Relaxed surfaces of VFe4Co (P4/mmm)

Miller indices refer to the conventional cell with roughly a = 2.9 Å, c = 8.4 Å. A slab's termination, or an adsorbate's site, needn't be the most stable one. Unless it was free, the lattice is the bulk crystal's, which may come from another functional.

A (110) slab (6 Co, 24 Fe and 6 V atoms, net moment 62.6 μB), relaxed in r2SCAN:
36
Lattice="4.0759 0 0 0 8.5598 0 0 0 24.7497" pbc="T T F"
V 2.038 0 7.18
Fe 0 1.488 7.269
Fe 2.038 2.934 7.328
Fe 2.038 5.626 7.328
Fe 0 7.072 7.269
Co 0 4.28 7.422
V 0 0 9.272
Fe 2.038 1.438 9.276
Fe 0 2.881 9.339
Fe 0 5.679 9.339
Fe 2.038 7.122 9.276
Co 2.038 4.28 9.36
V 2.038 0 11.343
Fe 0 1.433 11.356
Fe 2.038 2.883 11.366
Co 0 4.28 11.369
Fe 2.038 5.677 11.366
Fe 0 7.127 11.356
V 0 0 13.406
Fe 2.038 1.433 13.393
Fe 0 2.883 13.384
Co 2.038 4.28 13.381
Fe 0 5.677 13.384
Fe 2.038 7.127 13.393
Fe 2.038 2.881 15.411
Co 0 4.28 15.389
Fe 2.038 5.679 15.411
V 2.038 0 15.477
Fe 0 1.438 15.474
Fe 0 7.122 15.474
Co 2.038 4.28 17.327
Fe 0 2.934 17.421
Fe 0 5.626 17.421
Fe 2.038 1.488 17.48
Fe 2.038 7.072 17.48
V 0 0 17.57

A (103) slab (6 Co, 24 Fe and 6 V atoms, net moment 62.7 μB), relaxed in r2SCAN:
36
Lattice="2.8821 0 0 0 12.1666 0 0 0 24.7572" pbc="T T F"
Fe 0 3.887 7.314
Fe 1.441 5.951 7.26
V 0 8.097 7.252
Fe 1.441 10.132 7.335
Co 1.441 1.932 7.442
Fe 0 12.14 7.395
Fe 0 1.912 9.346
Fe 1.441 3.961 9.32
V 0 6.009 9.278
Fe 1.441 8.067 9.284
Fe 0 10.099 9.373
Co 1.441 12.085 9.382
Fe 1.441 6.026 11.34
Fe 1.441 1.923 11.385
V 0 3.975 11.354
Fe 0 8.059 11.372
Co 1.441 10.051 11.38
Fe 0 12.047 11.377
V 0 1.924 13.403
Fe 1.441 3.977 13.372
Fe 0 6.02 13.38
Co 1.441 8.015 13.377
Fe 0 10.007 13.385
Fe 1.441 12.04 13.417
Fe 1.441 1.939 15.438
Fe 0 3.988 15.412
Co 1.441 5.981 15.375
Fe 0 7.968 15.384
Fe 1.441 10 15.473
V 0 12.057 15.48
Co 1.441 3.968 17.315
Fe 0 2.012 17.443
Fe 0 5.927 17.362
Fe 1.441 7.935 17.422
V 0 9.969 17.506
Fe 1.441 12.115 17.498

A (001) slab (2 Co, 8 Fe and 2 V atoms, net moment 22.1 μB), relaxed in r2SCAN with the first 6 atoms held:
12
Lattice="2.8821 0 0 0 2.8821 0 0 0 30.2342" pbc="T T F"
Fe 0 0 11.624
Co 1.441 1.441 13.009
Fe 0 0 14.394
Fe 1.441 1.441 15.84
V 0 0 17.289
Fe 1.441 1.441 18.738
Fe 1.441 1.441 7.3
V 0 0 8.703
Fe 1.441 1.441 10.192
Fe 0 0 20.157
Co 1.441 1.441 21.588
Fe 0 0 22.878

A (102) slab (5 Co, 20 Fe and 5 V atoms, net moment 52.8 μB), relaxed in r2SCAN with the first 12 atoms held:
30
Lattice="2.8821 0 0 0 10.3196 0 0 0 26.1249" pbc="T T F"
Fe 0 3.089 10.83
Co 1.441 1.135 11.252
Fe 0 9.501 11.673
Fe 1.441 7.497 12.061
V 0 5.49 12.447
Fe 1.441 3.483 12.833
Fe 0 1.479 13.221
Co 1.441 9.845 13.642
Fe 0 7.891 14.064
Fe 1.441 5.887 14.452
V 0 3.88 14.837
Fe 1.441 1.873 15.223
Fe 1.441 0.589 7.395
V 0 8.797 7.648
Fe 1.441 6.691 8.042
Fe 0 4.649 8.475
Co 1.441 2.727 8.909
Fe 0 0.808 9.309
Fe 1.441 9.114 9.633
V 0 7.09 10.023
Fe 1.441 5.092 10.432
Fe 0 10.202 15.604
Co 1.441 8.259 16.011
Fe 0 6.306 16.417
Fe 1.441 4.274 16.844
V 0 2.257 17.286
Fe 1.441 0.263 17.594
Fe 0 8.611 17.962
Co 1.441 6.665 18.285
Fe 0 4.793 18.709

A (111) slab (12 Co, 48 Fe and 12 V atoms, net moment 125.6 μB), relaxed in r2SCAN:
72
Lattice="4.0759 0 0 0 17.5981 0 0 0 26.4551" pbc="T T F"
V 0 0.148 7.26
Fe 2.038 1.48 7.706
Fe 0 10.395 7.73
Fe 0 2.879 8.034
Fe 2.038 11.795 8.024
Co 2.038 4.126 8.424
Co 0 13.035 8.444
Fe 0 5.465 8.633
Fe 2.038 14.349 8.654
Fe 2.038 6.873 8.875
Fe 0 15.727 8.945
V 0 8.303 9.145
V 2.038 17.085 9.205
Fe 2.038 9.738 9.403
Fe 0 0.932 9.545
Fe 0 11.161 9.944
Fe 2.038 2.319 9.976
Co 0 3.681 10.306
Co 2.038 12.523 10.313
Fe 2.038 5.045 10.601
Fe 0 13.871 10.639
Fe 0 6.447 10.873
Fe 2.038 15.257 10.938
V 2.038 7.851 11.171
V 0 16.657 11.244
Fe 0 9.255 11.507
Fe 2.038 0.441 11.578
Fe 0 1.856 11.923
Fe 2.038 10.67 11.885
Co 2.038 3.219 12.257
Co 0 12.028 12.261
Fe 0 4.578 12.578
Fe 2.038 13.381 12.612
Fe 2.038 5.99 12.886
Fe 0 14.786 12.949
V 0 7.388 13.196
V 2.038 16.177 13.259
Fe 2.038 8.779 13.506
Fe 0 17.576 13.569
Fe 0 10.184 13.843
Fe 2.038 1.389 13.877
Co 0 2.748 14.198
Co 2.038 11.538 14.194
Fe 2.038 4.111 14.532
Fe 0 12.895 14.57
Fe 0 5.526 14.878
Fe 2.038 14.31 14.948
V 2.038 6.908 15.211
V 0 15.714 15.285
Fe 0 8.308 15.517
Fe 2.038 17.118 15.582
Fe 2.038 9.694 15.816
Fe 0 0.922 15.854
Co 2.038 2.286 16.149
Co 0 11.042 16.142
Fe 0 3.648 16.479
Fe 2.038 12.404 16.511
Fe 2.038 5.035 16.91
Fe 0 13.827 17.052
V 0 6.48 17.25
V 2.038 15.262 17.31
Fe 2.038 7.838 17.51
Fe 0 16.692 17.58
Fe 2.038 0.502 17.822
Fe 0 9.217 17.801
Co 0 1.841 18.032
Co 2.038 10.53 18.011
Fe 2.038 3.088 18.421
Fe 0 11.77 18.431
Fe 0 4.487 18.749
Fe 2.038 13.17 18.725
V 2.038 5.819 19.195

A (213) slab (9 Co, 36 Fe and 9 V atoms, net moment 94.5 μB), relaxed in r2SCAN:
54
Lattice="6.4445 0 0 -1.2889 9.3926 0 0 0 23.991" pbc="T T F"
V 1.267 0.925 7.283
Fe 3.142 2.641 7.362
Fe 5.064 4.269 7.421
Fe 2.507 7.222 7.423
Fe 4.451 8.763 7.413
Co 0.599 5.723 7.495
Fe 3.245 0 8.41
V 5.142 1.609 8.371
Fe 0.661 3.189 8.386
Fe 2.593 4.784 8.463
Co 4.511 6.313 8.527
Fe 0.021 7.804 8.495
Fe 0.67 0.543 9.596
V 2.583 2.136 9.607
Fe 4.519 3.718 9.647
Fe 0.006 5.285 9.681
Co 1.936 6.823 9.692
Fe 3.88 8.365 9.679
Fe 4.515 1.081 10.784
V 0.005 2.654 10.796
Fe 1.942 4.231 10.828
Fe 3.871 5.822 10.836
Co -0.638 7.353 10.844
Fe 1.294 8.889 10.825
Fe 0.001 0.024 11.982
Fe 1.936 1.608 11.979
V 3.867 3.184 11.995
Fe -0.647 4.759 12.012
Fe 1.288 6.343 12.009
Co 3.222 7.88 11.995
Co 0.638 8.407 13.147
Fe 3.862 0.545 13.155
Fe 5.791 2.136 13.163
V 1.283 3.714 13.195
Fe 3.218 5.286 13.207
Fe 5.151 6.87 13.166
Fe 1.282 1.082 14.31
Fe 3.214 2.649 14.344
Fe 2.564 7.395 14.312
Co 4.509 8.937 14.299
V 5.15 4.231 14.384
Fe 0.619 5.825 14.395
Co 3.223 0.054 15.464
Fe 5.141 1.583 15.528
Fe -0.021 7.956 15.496
Fe 0.628 3.178 15.605
V 2.591 4.759 15.62
Fe 4.488 6.368 15.581
Co 0.69 0.644 16.496
Fe 2.67 2.098 16.57
Fe 4.591 3.726 16.629
Fe 1.993 6.997 16.578
Fe 3.937 8.538 16.568
V 0.022 5.443 16.708

A (116) slab (9 Co, 36 Fe and 9 V atoms, net moment 95.5 μB), relaxed in r2SCAN:
54
Lattice="4.0759 0 0 0 14.9259 0 0 0 23.9776" pbc="T T F"
V 0 8.244 7.294
Fe 0 3.088 7.362
Fe 0 5.605 7.356
Fe 0 10.693 7.436
Co 0 0.667 7.517
Fe 0 13.146 7.501
Fe 2.038 1.556 8.433
Fe 2.038 4.064 8.394
V 2.038 6.585 8.407
Fe 2.038 9.148 8.416
Fe 2.038 11.619 8.515
Co 2.038 14.041 8.527
Fe 0 2.404 9.637
V 0 4.916 9.605
Fe 0 7.453 9.603
Fe 0 9.922 9.705
Co 0 12.368 9.715
Fe 0 14.823 9.684
Fe 2.038 0.739 10.83
V 2.038 3.244 10.792
Fe 2.038 5.758 10.768
Fe 2.038 8.252 10.822
Fe 2.038 13.165 10.838
Co 2.038 10.706 10.854
V 0 1.57 11.989
Fe 0 4.08 11.957
Fe 0 6.58 11.969
Co 0 9.033 11.989
Fe 0 11.486 12.009
Fe 0 13.985 12.02
Fe 2.038 2.401 13.148
Fe 2.038 4.901 13.139
Co 2.038 7.359 13.123
Fe 2.038 9.814 13.155
Fe 2.038 12.307 13.21
V 2.038 14.822 13.186
Fe 0 0.736 14.34
Fe 0 3.242 14.294
Co 0 5.698 14.262
Fe 0 8.143 14.273
Fe 0 10.613 14.375
V 0 13.15 14.373
Fe 2.038 1.584 15.545
Co 2.038 4.025 15.451
Fe 2.038 6.447 15.463
Fe 2.038 8.918 15.562
V 2.038 11.481 15.57
Fe 2.038 14.001 15.584
Co 0 2.473 16.461
Fe 0 4.92 16.476
Fe 0 7.373 16.542
Fe 0 0.051 16.615
Fe 0 12.46 16.622
V 0 9.822 16.683

A (210) slab (16 Co, 64 Fe and 16 V atoms, net moment 169.9 μB), relaxed in r2SCAN:
96
Lattice="8.5598 0 0 0 12.889 0 0 0 24.8712" pbc="T T F"
V 0 12.786 7.239
Fe 2.91 0.05 7.441
Fe 5.649 0.05 7.441
Fe 1.487 10.998 7.934
Fe 7.073 10.998 7.934
Fe 1.481 4.629 7.984
Fe 7.079 4.629 7.984
Co 4.28 4.483 8.105
Co 4.28 11.013 8.07
V 0 2.606 8.479
V 0 9.017 8.468
Fe 2.896 2.605 8.591
Fe 5.664 2.605 8.591
Fe 2.929 9.046 8.612
Fe 5.631 9.046 8.612
Fe 1.466 7.072 9.141
Fe 7.094 7.072 9.141
Fe 1.43 0.659 9.185
Fe 7.129 0.659 9.185
Co 4.28 0.686 9.275
Co 4.28 7.104 9.266
V 0 5.18 9.834
V 0 11.583 9.838
Fe 2.892 5.16 9.881
Fe 5.668 5.16 9.881
Fe 2.88 11.608 9.901
Fe 5.679 11.608 9.901
Fe 1.435 3.224 10.485
Co 4.28 3.21 10.545
Fe 7.124 3.224 10.485
Fe 1.435 9.648 10.457
Fe 7.125 9.648 10.457
Co 4.28 9.671 10.528
V 0 1.287 11.14
V 0 7.728 11.116
Fe 2.888 7.721 11.131
Fe 5.671 7.721 11.131
Fe 2.875 1.292 11.169
Fe 5.684 1.292 11.169
Fe 1.438 5.802 11.808
Co 4.28 5.797 11.826
Fe 7.122 5.802 11.808
Fe 1.429 12.243 11.794
Co 4.28 12.25 11.798
Fe 7.131 12.243 11.794
V 0 3.876 12.433
Fe 2.88 3.872 12.435
Fe 5.68 3.872 12.435
V 0 10.302 12.438
Fe 2.88 10.306 12.436
Fe 5.68 10.306 12.436
Co 4.28 8.381 13.045
Fe 1.429 1.935 13.077
Co 4.28 1.928 13.073
Fe 7.131 1.935 13.077
Fe 1.438 8.376 13.064
Fe 7.122 8.376 13.064
V 0 0.002 13.731
Fe 2.888 6.457 13.74
Fe 5.671 6.457 13.74
Fe 2.875 12.886 13.703
Fe 5.684 12.886 13.703
V 0 6.45 13.756
Co 4.28 4.507 14.343
Co 4.28 10.967 14.326
Fe 1.435 4.53 14.414
Fe 7.125 4.53 14.414
Fe 1.435 10.954 14.387
Fe 7.124 10.954 14.387
V 0 2.595 15.033
Fe 2.88 2.57 14.97
Fe 5.679 2.57 14.97
V 0 8.998 15.037
Fe 2.892 9.018 14.99
Fe 5.668 9.018 14.99
Co 4.28 0.602 15.596
Co 4.28 7.074 15.606
Fe 1.43 0.63 15.686
Fe 7.129 0.63 15.686
Fe 1.466 7.106 15.73
Fe 7.094 7.106 15.73
Fe 2.929 5.132 16.26
Fe 5.631 5.132 16.26
Fe 2.896 11.573 16.28
Fe 5.664 11.573 16.28
V 0 5.161 16.403
V 0 11.572 16.392
Co 4.28 3.164 16.802
Co 4.28 9.695 16.766
Fe 1.487 3.18 16.938
Fe 7.073 3.18 16.938
Fe 1.481 9.549 16.887
Fe 7.079 9.549 16.887
Fe 2.91 1.239 17.43
Fe 5.649 1.239 17.43
V 0 1.392 17.632
